Relaxed surfaces of Sc3Se3S (I4132)

Miller indices refer to the conventional cell with roughly a = 10.7 Å. A slab's termination, or an adsorbate's site, needn't be the most stable one. Unless it was free, the lattice is the bulk crystal's, which may come from another functional.

A (100) slab with H added as an adsorbate (1 H, 8 S, 24 Sc and 24 Se atoms), relaxed in RPBE with the first 28 atoms held:
57
Lattice="10.8729 0 0 0 10.8729 0 0 0 23.0834" pbc="T T F"
Se 4.278 6.712 5.659
Se 6.594 9.598 5.659
Se 9.497 1.415 6.132
Se 1.375 4.021 6.132
Se 9.414 6.675 6.092
Se 1.459 9.635 6.092
S 4.095 1.439 6.258
S 6.778 3.998 6.258
Sc 6.775 1.301 6.422
Sc 4.098 4.135 6.422
Sc 6.82 6.946 6.351
Sc 4.053 9.363 6.351
Sc 1.401 1.354 6.492
Sc 9.472 4.082 6.492
Sc 9.534 6.814 8.85
Sc 1.339 9.496 8.85
Sc 9.559 1.342 8.947
Sc 4.054 1.38 8.927
Sc 1.314 4.095 8.947
Sc 6.819 4.057 8.927
Se 1.359 6.791 8.896
Se 6.796 6.796 8.941
Se 4.076 9.514 8.941
Se 9.513 9.519 8.896
Se 6.803 1.332 9
S 1.363 1.369 9.027
Se 4.07 4.104 9
S 9.509 4.067 9.027
Se 4.065 1.386 11.627
Se 6.808 4.051 11.627
Sc 1.38 6.775 11.646
S 9.544 6.797 11.557
S 1.329 9.512 11.557
Sc 9.493 9.534 11.646
Se 9.495 1.342 11.68
Sc 1.323 1.402 11.71
Sc 9.55 4.035 11.71
Se 1.378 4.095 11.68
Sc 6.814 6.79 11.662
Sc 4.059 9.519 11.662
Se 4.102 6.807 11.802
Se 6.771 9.502 11.802
Sc 9.589 6.73 14.095
Sc 1.283 9.58 14.095
Sc 4.022 1.547 14.238
Sc 6.851 3.889 14.238
S 6.964 6.649 14.214
S 3.909 9.661 14.214
Se 1.4 1.31 14.451
Se 9.473 4.127 14.451
Se 1.437 6.914 14.476
Sc 4.324 6.899 14.476
Sc 6.549 9.411 14.476
Se 9.435 9.396 14.476
Se 6.534 1.214 14.984
Se 4.339 4.223 14.984
H 5.436 8.155 15.675

A (100) slab with H added as an adsorbate (1 H, 8 S, 24 Sc and 24 Se atoms), relaxed in RPBE with the first 28 atoms held:
57
Lattice="10.8729 0 0 0 10.8729 0 0 0 23.0834" pbc="T T F"
Se 4.278 6.712 5.659
Se 6.594 9.598 5.659
Se 9.497 1.415 6.132
Se 1.375 4.021 6.132
Se 9.414 6.675 6.092
Se 1.459 9.635 6.092
S 4.095 1.439 6.258
S 6.778 3.998 6.258
Sc 6.775 1.301 6.422
Sc 4.098 4.135 6.422
Sc 6.82 6.946 6.351
Sc 4.053 9.363 6.351
Sc 1.401 1.354 6.492
Sc 9.472 4.082 6.492
Sc 9.534 6.814 8.85
Sc 1.339 9.496 8.85
Sc 9.559 1.342 8.947
Sc 4.054 1.38 8.927
Sc 1.314 4.095 8.947
Sc 6.819 4.057 8.927
Se 1.359 6.791 8.896
Se 6.796 6.796 8.941
Se 4.076 9.514 8.941
Se 9.513 9.519 8.896
Se 6.803 1.332 9
S 1.363 1.369 9.027
Se 4.07 4.104 9
S 9.509 4.067 9.027
Se 4.077 1.365 11.641
Se 6.791 4.087 11.647
Sc 1.305 6.772 11.627
Se 4.067 6.779 11.603
S 9.51 6.799 11.605
S 1.36 9.503 11.56
Se 6.801 9.536 11.591
Sc 9.549 9.514 11.636
Sc 1.338 1.384 11.721
Se 9.515 1.36 11.662
Se 1.351 4.09 11.688
Sc 6.829 6.816 11.656
Sc 4.056 9.505 11.656
Sc 9.524 4.081 11.777
Sc 1.392 9.54 14.097
Sc 4.039 1.502 14.238
Sc 4.093 6.735 14.184
Sc 6.783 9.583 14.176
Sc 6.804 3.897 14.25
S 6.741 6.886 14.311
S 4.089 9.451 14.319
Se 1.398 6.875 14.447
Se 9.498 9.496 14.386
Se 1.446 1.256 14.478
Se 9.394 4.12 14.462
Sc 9.458 6.771 14.591
Se 6.576 1.272 14.944
Se 4.259 4.16 14.906
H 9.315 6.897 16.399

A (100) slab with OH added as an adsorbate (1 H, 1 O, 8 S, 24 Sc and 24 Se atoms), relaxed in RPBE with the first 28 atoms held:
58
Lattice="10.8729 0 0 0 10.8729 0 0 0 23.0834" pbc="T T F"
Se 4.278 6.712 5.659
Se 6.594 9.598 5.659
Se 9.497 1.415 6.132
Se 1.375 4.021 6.132
Se 9.414 6.675 6.092
Se 1.459 9.635 6.092
S 4.095 1.439 6.258
S 6.778 3.998 6.258
Sc 6.775 1.301 6.422
Sc 4.098 4.135 6.422
Sc 6.82 6.946 6.351
Sc 4.053 9.363 6.351
Sc 1.401 1.354 6.492
Sc 9.472 4.082 6.492
Sc 9.534 6.814 8.85
Sc 1.339 9.496 8.85
Sc 9.559 1.342 8.947
Sc 4.054 1.38 8.927
Sc 1.314 4.095 8.947
Sc 6.819 4.057 8.927
Se 1.359 6.791 8.896
Se 6.796 6.796 8.941
Se 4.076 9.514 8.941
Se 9.513 9.519 8.896
Se 6.803 1.332 9
S 1.363 1.369 9.027
Se 4.07 4.104 9
S 9.509 4.067 9.027
Se 4.074 1.363 11.641
Se 6.788 4.084 11.647
Sc 1.295 6.768 11.623
Se 4.067 6.774 11.618
S 9.507 6.799 11.592
S 1.357 9.5 11.555
Se 6.798 9.532 11.584
Sc 9.549 9.509 11.63
Sc 1.333 1.381 11.717
Se 9.511 1.36 11.665
Se 1.348 4.088 11.692
Sc 6.839 6.813 11.657
Sc 4.051 9.502 11.653
Sc 9.524 4.091 11.77
Sc 1.391 9.54 14.088
Sc 4.034 1.483 14.233
Sc 6.793 3.884 14.239
Sc 4.091 6.727 14.196
Sc 6.778 9.58 14.165
S 6.739 6.886 14.321
S 4.087 9.45 14.32
Se 1.397 6.875 14.441
Se 9.494 9.472 14.386
Se 1.442 1.253 14.483
Se 9.384 4.13 14.463
Se 4.26 4.152 14.926
Sc 9.44 6.762 14.896
Se 6.572 1.264 14.954
O 9.375 6.813 16.761
H 9.512 6.275 17.55

A (100) slab with OH added as an adsorbate (1 H, 1 O, 8 S, 24 Sc and 24 Se atoms), relaxed in RPBE with the first 28 atoms held:
58
Lattice="10.8729 0 0 0 10.8729 0 0 0 23.0834" pbc="T T F"
Se 4.278 6.712 5.659
Se 6.594 9.598 5.659
Se 9.497 1.415 6.132
Se 1.375 4.021 6.132
Se 9.414 6.675 6.092
Se 1.459 9.635 6.092
S 4.095 1.439 6.258
S 6.778 3.998 6.258
Sc 6.775 1.301 6.422
Sc 4.098 4.135 6.422
Sc 6.82 6.946 6.351
Sc 4.053 9.363 6.351
Sc 1.401 1.354 6.492
Sc 9.472 4.082 6.492
Sc 9.534 6.814 8.85
Sc 1.339 9.496 8.85
Sc 9.559 1.342 8.947
Sc 4.054 1.38 8.927
Sc 1.314 4.095 8.947
Sc 6.819 4.057 8.927
Se 1.359 6.791 8.896
Se 6.796 6.796 8.941
Se 4.076 9.514 8.941
Se 9.513 9.519 8.896
Se 6.803 1.332 9
S 1.363 1.369 9.027
Se 4.07 4.104 9
S 9.509 4.067 9.027
Se 4.063 1.395 11.621
Se 6.81 4.042 11.627
S 9.549 6.797 11.56
S 1.324 9.515 11.555
Sc 9.482 9.531 11.646
Se 9.491 1.34 11.679
Sc 1.317 1.407 11.7
Sc 9.553 4.034 11.704
Se 1.38 4.099 11.68
Sc 1.392 6.78 11.65
Sc 6.804 6.783 11.654
Sc 4.067 9.527 11.658
Se 4.104 6.814 11.86
Se 6.771 9.495 11.854
Sc 9.609 6.715 14.099
Sc 1.265 9.602 14.09
Sc 4.004 1.529 14.227
Sc 6.866 3.895 14.238
S 6.986 6.612 14.192
S 3.877 9.715 14.192
Se 1.382 1.333 14.447
Se 9.485 4.111 14.449
Se 1.451 6.937 14.499
Se 9.426 9.381 14.491
Sc 4.364 6.856 14.569
Sc 6.551 9.418 14.565
Se 6.513 1.203 15.034
Se 4.357 4.215 15.026
O 5.475 8.14 15.98
H 4.904 8.664 16.569

A (100) slab (8 S, 24 Sc and 24 Se atoms), relaxed in RPBE with the first 28 atoms held:
56
Lattice="10.8729 0 0 0 10.8729 0 0 0 23.0834" pbc="T T F"
Se 4.278 6.712 5.659
Se 6.594 9.598 5.659
Se 9.497 1.415 6.132
Se 1.375 4.021 6.132
Se 9.414 6.675 6.092
Se 1.459 9.635 6.092
S 4.095 1.439 6.258
S 6.778 3.998 6.258
Sc 6.775 1.301 6.422
Sc 4.098 4.135 6.422
Sc 6.82 6.946 6.351
Sc 4.053 9.363 6.351
Sc 1.401 1.354 6.492
Sc 9.472 4.082 6.492
Sc 9.534 6.814 8.85
Sc 1.339 9.496 8.85
Sc 9.559 1.342 8.947
Sc 4.054 1.38 8.927
Sc 1.314 4.095 8.947
Sc 6.819 4.057 8.927
Se 1.359 6.791 8.896
Se 6.796 6.796 8.941
Se 4.076 9.514 8.941
Se 9.513 9.519 8.896
Se 6.803 1.332 9
S 1.363 1.369 9.027
Se 4.07 4.104 9
S 9.509 4.067 9.027
Se 4.074 1.357 11.642
Se 6.794 4.077 11.642
Sc 1.313 6.776 11.631
Se 4.066 6.766 11.578
S 9.508 6.805 11.553
S 1.359 9.501 11.554
Se 6.8 9.538 11.578
Sc 9.555 9.532 11.631
Sc 1.334 1.375 11.729
Se 9.51 1.353 11.686
Se 1.358 4.08 11.686
Sc 9.534 4.056 11.728
Sc 6.811 6.816 11.652
Sc 4.053 9.49 11.653
Sc 9.468 6.788 14.086
Sc 1.394 9.515 14.087
Sc 4.045 1.512 14.231
Sc 6.816 3.919 14.233
Sc 4.092 6.729 14.156
Sc 6.769 9.569 14.155
S 6.772 6.874 14.318
S 4.089 9.427 14.319
Se 1.37 6.85 14.449
Se 9.491 9.454 14.449
Se 1.454 1.233 14.489
Se 9.409 4.197 14.487
Se 6.584 1.27 14.925
Se 4.274 4.16 14.924

A (100) slab with S2 beyond the crystal's formula (10 S, 24 Sc and 24 Se atoms), relaxed in r2SCAN:
58
Lattice="10.7238 0 0 0 10.7238 0 0 0 25.6432" pbc="T T F"
Se 1.481 3.96 7.333
Se 1.449 9.537 7.297
Se 9.296 1.372 7.384
S 4.16 1.35 7.508
S 6.486 4.092 7.523
Sc 1.273 1.292 7.557
Sc 6.744 1.692 7.642
Sc 4.024 3.774 7.693
Sc 1.417 9.324 9.794
Sc 9.376 1.338 10.03
Sc 1.282 4.049 10.025
S 1.328 1.332 10.117
Sc 6.721 4.158 10.125
Se 1.284 6.677 10.096
Se 6.782 6.752 10.147
Se 9.437 9.347 10.133
Se 4.026 9.377 10.143
Sc 4.06 1.236 10.151
Se 6.735 1.398 10.181
Se 3.984 3.989 10.222
S 9.38 4.068 10.198
Sc 9.355 6.7 10.371
Se 9.391 1.324 12.734
Se 1.344 4.008 12.74
S 1.337 9.349 12.744
Sc 1.334 1.345 12.848
Se 4.005 1.325 12.824
Se 6.718 4.037 12.819
Sc 1.385 6.658 12.822
Sc 6.698 6.709 12.795
Sc 4.053 9.372 12.754
Sc 9.364 9.403 12.822
Sc 9.394 3.989 12.89
Se 4.035 6.699 12.903
S 9.418 6.706 12.899
Se 6.719 9.376 12.909
Sc 1.343 9.411 15.272
Se 4.054 4.059 15.421
S 3.975 9.387 15.446
Se 1.291 1.261 15.496
Sc 3.885 1.322 15.518
Se 6.645 1.308 15.463
Sc 6.807 3.982 15.492
Se 9.389 4.017 15.5
S 6.711 6.715 15.527
Se 1.366 6.759 15.547
Se 9.419 9.329 15.51
Sc 3.994 6.761 15.618
Sc 6.705 9.391 15.613
Sc 9.443 6.626 15.85
Sc 4.268 4.018 17.95
Sc 6.351 1.299 18.001
S 3.951 1.556 18.12
S 6.693 3.883 18.135
Sc 6.751 6.77 18.086
Se 4.083 6.562 18.31
Se 9.23 6.594 18.347
Se 6.671 9.47 18.259

A (100) slab with S4Sc2 beyond the crystal's formula (12 S, 26 Sc and 24 Se atoms), relaxed in r2SCAN:
62
Lattice="10.7238 0 0 0 10.7238 0 0 0 28.3047" pbc="T T F"
S 9.39 6.576 7.423
Sc 0.909 7.154 7.38
S 1.544 9.387 7.402
Sc 1.265 9.49 9.828
Se 1.422 6.708 9.866
Sc 9.322 6.665 9.861
Se 1.471 1.371 10.043
Se 9.314 9.333 9.97
Se 6.659 1.333 10.073
Se 9.262 4.02 10.082
Se 4.092 4.06 10.056
S 6.639 6.722 10.222
S 4.127 9.369 10.217
Sc 4.024 1.316 10.368
Sc 6.725 4.026 10.39
Sc 4.057 6.746 10.383
Sc 6.803 9.383 10.362
Sc 1.312 1.332 12.686
Sc 9.417 4.034 12.709
Se 9.367 6.689 12.746
Se 1.378 9.391 12.713
Se 9.378 1.348 12.788
Sc 6.731 1.359 12.845
Se 1.358 4.015 12.772
Sc 4.008 4.002 12.829
S 4.044 1.35 12.892
S 6.692 4.02 12.915
Se 4.03 6.696 12.927
Sc 6.731 6.71 12.928
Sc 4.031 9.4 12.878
Se 6.719 9.401 12.937
S 1.33 1.341 15.39
S 9.406 4.012 15.412
Se 1.357 6.685 15.368
Sc 9.393 6.686 15.426
Sc 1.369 9.376 15.377
Se 9.391 9.39 15.378
Se 6.72 1.347 15.533
Sc 9.37 1.36 15.476
Sc 1.37 4.003 15.46
Se 4.016 4.014 15.517
Sc 4.055 1.328 15.596
Sc 6.674 4.03 15.619
Se 6.74 6.694 15.591
Se 4.005 9.396 15.559
Sc 1.363 1.336 17.915
Sc 9.386 4.046 17.937
Sc 1.441 6.702 17.943
Sc 9.419 9.34 17.921
S 9.488 6.717 18.088
S 1.277 9.364 18.083
Se 3.9 1.342 18.222
Se 9.454 1.302 18.249
Se 1.297 4.028 18.231
Se 6.833 3.991 18.262
Se 3.952 6.753 18.335
Sc 3.961 9.421 18.444
Se 6.784 9.377 18.438
Sc 6.627 6.596 18.477
S 6.906 6.699 20.902
Sc 6.27 8.931 20.924
S 4.028 9.51 20.881

A (100) slab with S6Sc2 beyond the crystal's formula (22 S, 50 Sc and 48 Se atoms), relaxed in r2SCAN:
120
Lattice="10.7238 0 0 0 21.4476 0 0 0 28.3047" pbc="T T F"
Sc 8.991 11.582 7.333
S 6.745 12.176 7.325
S 9.585 9.346 7.41
S 5.505 2.816 7.736
Sc 6.519 1.403 9.444
Se 6.897 20.059 9.363
Se 9.197 1.442 9.564
Sc 4.294 3.737 9.569
Sc 6.627 11.911 9.741
Sc 9.478 9.267 9.833
Se 9.392 12.151 9.812
Se 6.808 9.246 9.942
Se 4.019 12.237 9.949
Se 1.306 14.889 9.945
Se 4.012 17.463 9.998
Se 1.376 4.001 10.108
Se 4.11 6.448 10.096
Se 1.407 9.176 10.052
S 6.723 14.933 10.081
S 9.36 17.448 10.149
Se 1.207 20.103 10.059
S 9.429 6.563 10.236
Sc 4.05 14.806 10.228
Sc 6.705 17.587 10.223
Sc 9.34 20.353 10.249
Se 4.042 1.28 10.298
Sc 9.347 14.835 10.266
Sc 1.289 17.537 10.348
Sc 9.417 3.897 10.368
S 6.822 4.069 10.443
Sc 1.409 6.634 10.376
Sc 6.77 6.729 10.391
Sc 4.064 12.023 12.578
Se 6.727 12.13 12.591
Se 9.454 9.336 12.721
Sc 1.381 9.408 12.665
Se 1.385 12.078 12.718
Sc 1.362 14.773 12.722
S 4.022 14.789 12.748
Sc 4.096 1.336 12.846
Sc 4.082 6.659 12.842
Se 4.062 9.344 12.771
Sc 6.698 14.8 12.759
Se 9.399 14.763 12.812
Sc 3.981 17.494 12.761
Se 6.681 17.513 12.794
Sc 9.379 17.457 12.796
Sc 1.332 20.128 12.776
Se 9.35 20.152 12.836
Se 1.387 1.343 12.892
Se 6.73 1.341 12.897
Sc 1.45 3.947 12.9
Se 9.474 3.983 12.936
S 1.413 6.654 12.908
Sc 9.443 6.691 12.921
S 1.325 17.443 12.858
Se 4.012 20.121 12.856
S 4.078 4.004 13.014
Sc 6.746 3.958 13.039
Se 6.751 6.67 12.972
Se 6.751 9.416 15.332
S 4.078 12.081 15.291
Sc 6.746 12.127 15.266
S 1.413 9.432 15.397
Sc 9.443 9.395 15.384
Sc 1.45 12.139 15.404
Se 9.474 12.103 15.369
Se 1.387 14.743 15.413
Se 6.73 14.744 15.408
Se 4.012 17.413 15.449
S 1.325 20.09 15.447
Sc 6.698 1.285 15.545
Se 9.399 1.323 15.493
Se 4.062 6.742 15.533
Sc 4.082 9.426 15.463
Sc 4.096 14.75 15.458
Sc 1.332 17.405 15.529
Se 9.35 17.381 15.469
Sc 3.981 20.039 15.543
Se 6.681 20.02 15.511
Sc 9.379 20.076 15.509
Sc 1.362 1.312 15.583
S 4.022 1.297 15.556
Se 1.385 4.008 15.587
Sc 1.381 6.678 15.64
Se 9.454 6.75 15.584
Se 6.727 3.956 15.714
Sc 4.064 4.063 15.727
Sc 6.77 9.357 17.914
Sc 1.409 9.451 17.929
S 6.822 12.017 17.862
Sc 9.417 12.188 17.937
Sc 9.347 1.25 18.039
Se 4.042 14.806 18.006
Sc 1.289 19.997 17.957
Sc 4.05 1.279 18.077
S 9.429 9.522 18.069
Sc 9.34 17.18 18.056
Sc 6.705 19.946 18.081
S 6.723 1.153 18.223
Se 4.11 9.637 18.209
Se 1.376 12.085 18.197
Se 1.207 17.431 18.246
S 9.36 20.085 18.156
Se 1.407 6.91 18.253
Se 4.012 20.07 18.307
Se 1.306 1.197 18.359
Se 4.019 3.849 18.356
Se 6.808 6.84 18.362
Se 9.392 3.935 18.493
Sc 9.478 6.819 18.471
Sc 6.627 4.175 18.564
Sc 4.294 12.349 18.736
Se 9.197 14.643 18.741
Sc 6.519 14.683 18.861
Se 6.897 17.474 18.941
S 5.505 13.27 20.569
S 9.585 6.74 20.895
S 6.745 3.909 20.98
Sc 8.991 4.504 20.972

A (100) slab (8 S, 24 Sc and 24 Se atoms), relaxed in r2SCAN:
56
Lattice="10.7238 0 0 0 10.7238 0 0 0 22.9622" pbc="T T F"
Se 6.771 1.503 6.964
Se 3.953 3.859 6.964
Se 6.799 6.621 7.349
Se 3.924 9.465 7.349
Se 1.286 6.688 7.379
Se 9.438 9.398 7.379
S 1.28 1.358 7.497
S 9.443 4.004 7.497
Sc 4.146 1.32 7.586
Sc 9.32 1.355 7.647
Sc 1.404 4.007 7.647
Sc 6.578 4.042 7.586
Sc 9.366 6.671 7.71
Sc 1.358 9.415 7.71
Sc 1.326 1.323 10.146
Se 4.03 1.348 10.148
Se 6.694 4.014 10.148
Sc 9.398 4.038 10.146
Se 4.015 6.694 10.099
Sc 6.679 6.721 10.064
Sc 4.045 9.365 10.064
Se 6.709 9.392 10.099
Se 9.355 1.333 10.203
Se 1.369 4.028 10.203
Sc 1.359 6.738 10.156
S 9.391 6.699 10.226
Sc 9.365 9.348 10.156
S 1.333 9.387 10.226
S 6.695 6.699 12.737
S 4.029 9.387 12.737
Se 1.332 1.348 12.814
Sc 4.036 1.323 12.816
Se 6.731 1.333 12.759
Se 3.993 4.028 12.759
Sc 6.688 4.038 12.816
Se 9.392 4.014 12.814
Sc 4.003 6.738 12.806
Sc 6.721 9.348 12.806
Se 1.347 6.694 12.863
Sc 9.407 6.721 12.898
Sc 1.317 9.365 12.898
Se 9.377 9.392 12.863
Sc 6.766 1.355 15.315
Sc 3.958 4.007 15.315
Sc 6.72 6.671 15.253
Sc 4.004 9.415 15.253
Sc 1.216 1.32 15.377
Sc 9.508 4.042 15.377
S 4.081 1.358 15.465
S 6.642 4.004 15.465
Se 9.286 6.621 15.613
Se 4.076 6.688 15.583
Se 6.648 9.398 15.583
Se 1.438 9.465 15.613
Se 9.315 1.503 15.999
Se 1.409 3.859 15.999

A (100) slab with S4Sc4Se2 beyond the crystal's formula (20 S, 52 Sc and 50 Se atoms), relaxed in r2SCAN:
122
Lattice="10.7238 0 0 0 21.4476 0 0 0 28.3047" pbc="T T F"
Se 4.173 19.968 7.344
S 3.968 14.965 7.388
S 1.317 17.37 7.446
Sc 1.618 15.038 7.558
Sc 3.792 17.535 7.629
Se 1.496 3.993 9.633
Se 3.866 6.765 9.652
Sc 4.045 20.194 9.902
Se 9.401 1.363 10.043
Se 1.315 14.627 9.998
Se 6.684 14.573 10.016
Se 9.352 17.58 10.017
S 4.022 1.408 10.145
Se 6.635 3.996 10.051
Se 9.468 6.764 10.071
Se 6.69 9.372 10.096
Se 9.418 11.952 10.058
Sc 4.101 14.676 10.068
Sc 1.214 17.56 10.081
S 1.312 20.227 10.109
Se 6.75 20.237 10.055
S 3.988 11.938 10.191
Se 3.963 17.451 10.156
Sc 1.355 1.453 10.273
Sc 4.043 4.143 10.27
Sc 1.333 6.585 10.315
S 1.359 9.353 10.256
Sc 9.398 20.162 10.344
Sc 6.693 1.429 10.353
Sc 4.021 9.276 10.397
Sc 9.403 9.324 10.442
Sc 1.354 11.925 10.44
Sc 6.682 12.008 10.415
Se 4.005 14.704 12.731
Sc 6.695 14.747 12.72
Se 6.69 17.433 12.732
Sc 9.36 17.407 12.689
Se 1.323 17.455 12.714
Se 4.029 20.132 12.657
Sc 4.034 1.337 12.782
Se 1.338 1.391 12.836
Sc 9.366 1.386 12.812
Se 4.017 4.045 12.841
Se 9.392 4.024 12.791
Sc 6.717 4.064 12.754
Se 6.694 6.708 12.827
Sc 9.366 6.675 12.768
Se 9.375 14.728 12.752
Sc 1.371 20.139 12.751
Sc 6.682 20.09 12.786
S 6.706 1.35 12.875
Se 1.348 6.649 12.887
Sc 1.33 9.341 12.933
Sc 6.736 9.368 12.875
Sc 4.043 12.026 12.89
S 6.695 12.042 12.927
Sc 9.335 12.058 12.855
S 9.38 20.141 12.854
Se 4.034 9.324 12.956
S 9.386 9.372 12.951
Se 1.327 12.036 12.968
Se 1.327 14.773 15.336
Se 4.034 17.485 15.349
S 6.706 4.012 15.43
Sc 4.043 14.784 15.415
S 6.695 14.767 15.378
Sc 9.335 14.752 15.449
Sc 6.736 17.442 15.43
S 9.386 17.437 15.353
Sc 1.33 17.469 15.372
Se 1.348 20.16 15.417
Se 4.017 1.316 15.464
Se 9.392 1.338 15.514
Se 1.338 3.971 15.468
Sc 4.034 4.025 15.522
Sc 9.366 3.976 15.493
Sc 6.682 6.72 15.519
S 9.38 6.668 15.451
Se 6.694 20.102 15.478
Sc 9.366 20.135 15.537
Sc 6.717 1.298 15.551
Sc 1.371 6.67 15.554
Se 4.029 6.678 15.647
Se 1.323 9.355 15.591
Se 6.69 9.377 15.572
Sc 9.36 9.402 15.616
Se 4.005 12.105 15.574
Sc 6.695 12.062 15.585
Se 9.375 12.081 15.552
Sc 6.682 14.802 17.89
Sc 1.354 14.884 17.865
Sc 4.021 17.534 17.907
Sc 9.403 17.486 17.863
Sc 4.043 1.219 18.034
Sc 1.355 3.909 18.032
Sc 6.693 3.933 17.951
Sc 9.398 6.647 17.961
S 1.359 17.456 18.049
Sc 1.333 20.225 17.99
Se 3.963 9.358 18.148
S 3.988 14.871 18.114
S 4.022 3.954 18.16
S 1.312 6.582 18.196
Sc 1.214 9.249 18.223
Sc 4.101 12.133 18.236
Se 9.418 14.857 18.247
Se 6.69 17.437 18.209
Se 9.468 20.046 18.234
Se 6.635 1.365 18.253
Se 9.401 3.999 18.262
Se 6.75 6.573 18.25
Se 9.352 9.23 18.288
Se 1.315 12.183 18.307
Se 6.684 12.236 18.289
Sc 4.045 6.616 18.403
Se 1.496 1.369 18.672
Se 3.866 20.045 18.652
Sc 3.792 9.275 20.675
Sc 1.618 11.772 20.747
S 1.317 9.439 20.859
S 3.968 11.845 20.916
Se 4.173 6.841 20.961

A (100) slab with S3ScSe beyond the crystal's formula (20 S, 52 Sc and 52 Se atoms), relaxed in r2SCAN:
124
Lattice="10.7238 0 0 0 21.4476 0 0 0 28.3241" pbc="T T F"
Se 9.692 20.567 7.232
Se 3.858 20.025 7.255
S 4.38 15.068 7.399
S 1.299 17.33 7.472
Sc 3.754 17.337 7.548
Sc 1.286 19.736 7.562
Se 1.485 4.06 9.613
Se 3.876 6.774 9.699
Sc 9.352 20.211 9.718
Se 1.454 14.465 9.828
Sc 4.145 14.69 9.756
Sc 4.03 20.19 9.927
Sc 1.193 17.006 9.99
Se 9.374 17.575 10.01
S 1.337 20.317 10.049
Se 6.675 20.274 9.982
S 3.986 1.434 10.137
Se 9.353 1.447 10.12
Se 6.617 4.043 10.083
Se 9.476 6.747 10.147
Se 6.716 9.35 10.149
Se 9.431 11.924 10.119
Se 6.767 14.531 10.069
Se 3.9 17.44 10.108
S 4.048 11.898 10.226
Sc 6.65 1.481 10.346
Sc 1.299 1.568 10.269
Sc 4.035 4.16 10.291
S 1.372 9.346 10.3
Sc 1.343 6.622 10.36
Sc 4.039 9.272 10.425
Sc 1.396 11.983 10.388
Sc 6.719 11.994 10.412
Sc 9.419 9.306 10.473
Sc 9.365 17.45 12.619
Se 3.999 20.136 12.628
Se 4.057 14.677 12.722
Sc 6.71 14.762 12.679
Se 6.695 17.44 12.706
Se 1.316 17.476 12.673
Sc 1.322 20.138 12.718
Sc 6.687 20.109 12.74
S 9.362 20.146 12.744
Se 1.306 1.385 12.826
Sc 4.004 1.357 12.778
Sc 9.326 1.369 12.806
Sc 6.686 4.047 12.799
Se 9.364 4.026 12.83
Sc 9.348 6.662 12.838
Se 9.394 14.739 12.771
S 6.669 1.349 12.861
Se 3.984 4.06 12.864
Se 6.682 6.702 12.894
Sc 6.739 9.334 12.919
Sc 4.053 12.039 12.94
S 6.732 12.021 12.936
Sc 9.395 12.067 12.876
Se 1.335 6.666 12.95
Se 4.043 9.333 12.995
Sc 1.348 9.36 12.975
S 9.394 9.363 12.994
Se 1.356 12.036 12.956
Sc 1.348 17.449 15.349
S 9.394 17.446 15.33
Se 4.043 17.477 15.329
Sc 9.395 14.743 15.448
Se 1.356 14.774 15.368
Sc 4.053 14.771 15.384
S 6.732 14.788 15.388
Sc 6.739 17.475 15.405
Se 1.335 20.144 15.374
Se 6.682 20.108 15.43
Se 3.984 1.302 15.46
Sc 6.686 1.315 15.525
Se 9.364 1.336 15.494
Se 1.306 3.977 15.498
Sc 4.004 4.005 15.546
S 6.669 4.013 15.463
Sc 9.326 3.993 15.518
Sc 9.348 20.148 15.486
Sc 1.322 6.671 15.606
Sc 6.687 6.7 15.584
S 9.362 6.664 15.581
Se 6.695 9.369 15.618
Sc 6.71 12.048 15.645
Se 4.057 12.133 15.602
Se 9.394 12.07 15.553
Se 3.999 6.673 15.696
Se 1.316 9.334 15.651
Sc 9.365 9.36 15.705
Sc 1.396 14.826 17.937
Sc 6.719 14.815 17.912
Sc 4.039 17.537 17.899
Sc 9.419 17.504 17.851
Sc 4.035 1.201 18.033
Sc 6.65 3.88 17.978
S 1.372 17.464 18.024
Sc 1.343 20.187 17.964
Sc 1.299 3.794 18.056
S 4.048 14.912 18.098
Se 6.617 1.319 18.241
S 3.986 3.928 18.187
Se 9.353 3.915 18.205
Se 3.9 9.37 18.216
Se 9.431 14.885 18.206
Se 6.716 17.46 18.175
Se 9.476 20.062 18.177
S 1.337 6.492 18.275
Se 6.675 6.536 18.342
Se 9.374 9.235 18.314
Sc 1.193 9.804 18.334
Se 6.767 12.279 18.255
Sc 4.03 6.62 18.397
Se 1.454 12.344 18.496
Sc 9.352 6.598 18.606
Sc 4.145 12.119 18.568
Se 3.876 20.036 18.626
Se 1.485 1.302 18.711
Sc 1.286 7.073 20.762
Sc 3.754 9.472 20.776
S 1.299 9.48 20.852
S 4.38 11.741 20.925
Se 9.692 6.242 21.092
Se 3.858 6.785 21.069
